Relaxed surfaces of BiCaY4Se4 (I4/m)

Miller indices refer to the conventional cell with roughly a = 9.3 Å, c = 5.9 Å. A slab's termination, or an adsorbate's site, needn't be the most stable one. Unless it was free, the lattice is the bulk crystal's, which may come from another functional.

A (001) slab (4 Bi, 4 Ca, 16 Se and 16 Y atoms), relaxed in r2SCAN+rVV10:
40
Lattice="9.3046 0 0 0 9.3046 0 0 0 24.1166" pbc="T T F"
Bi 0 0 7.067
Se 3.733 1.817 7.609
Se 7.487 3.733 7.609
Ca 4.652 4.652 7.63
Se 1.817 5.572 7.609
Se 5.572 7.487 7.609
Y 6.485 0.969 7.915
Y 0.969 2.82 7.915
Y 8.336 6.485 7.915
Y 2.82 8.336 7.915
Ca 0 0 10.409
Y 3.675 1.771 10.594
Y 7.534 3.675 10.594
Bi 4.652 4.652 10.638
Y 1.771 5.63 10.594
Y 5.63 7.534 10.594
Se 6.498 0.964 10.661
Se 0.964 2.807 10.661
Se 8.341 6.498 10.661
Se 2.807 8.341 10.661
Bi 0 0 13.478
Y 6.423 0.978 13.522
Se 3.688 1.845 13.456
Y 0.978 2.881 13.522
Se 7.459 3.688 13.456
Se 1.845 5.616 13.456
Y 8.327 6.423 13.522
Se 5.616 7.459 13.456
Y 2.881 8.327 13.522
Ca 4.652 4.652 13.708
Y 3.684 1.833 16.202
Y 7.472 3.684 16.202
Y 1.833 5.621 16.202
Y 5.621 7.472 16.202
Ca 0 0 16.487
Se 6.47 0.92 16.508
Se 0.92 2.835 16.508
Se 8.385 6.47 16.508
Se 2.835 8.385 16.508
Bi 4.652 4.652 17.05

A (310) slab (4 Bi, 4 Ca, 16 Se and 16 Y atoms), relaxed in r2SCAN+rVV10:
40
Lattice="5.8778 0 0 2.9389 14.7119 0 0 0 24.3279" pbc="T T F"
Bi 2.939 5.869 7.28
Se 5.878 8.938 7.585
Se 2.939 11.787 7.615
Se 5.878 14.679 7.649
Se 5.878 2.827 7.763
Ca 5.878 5.873 7.801
Y 2.939 8.918 7.931
Y 2.939 14.661 7.903
Y 2.939 2.881 8.049
Y 5.878 11.758 8.058
Y 5.878 8.85 10.485
Y 2.939 5.893 10.586
Y 2.939 11.618 10.599
Ca 2.939 0.002 10.726
Y 5.878 3.044 10.714
Se 5.878 5.916 10.693
Se 2.939 8.765 10.708
Se 2.939 2.975 10.831
Se 5.878 11.759 10.812
Bi 2.939 14.697 10.811
Se 2.939 5.853 13.497
Bi 5.878 8.842 13.517
Se 2.939 11.78 13.516
Se 2.939 0.062 13.62
Se 5.878 2.912 13.635
Y 5.878 5.783 13.614
Ca 2.939 8.826 13.602
Y 2.939 2.934 13.742
Y 5.878 11.921 13.729
Y 2.939 14.69 13.843
Y 2.939 5.946 16.279
Y 2.939 11.781 16.27
Y 5.878 8.878 16.425
Y 5.878 14.621 16.397
Ca 5.878 2.954 16.527
Se 5.878 6 16.565
Se 2.939 8.86 16.679
Se 5.878 11.752 16.713
Se 2.939 14.601 16.743
Bi 2.939 2.959 17.047
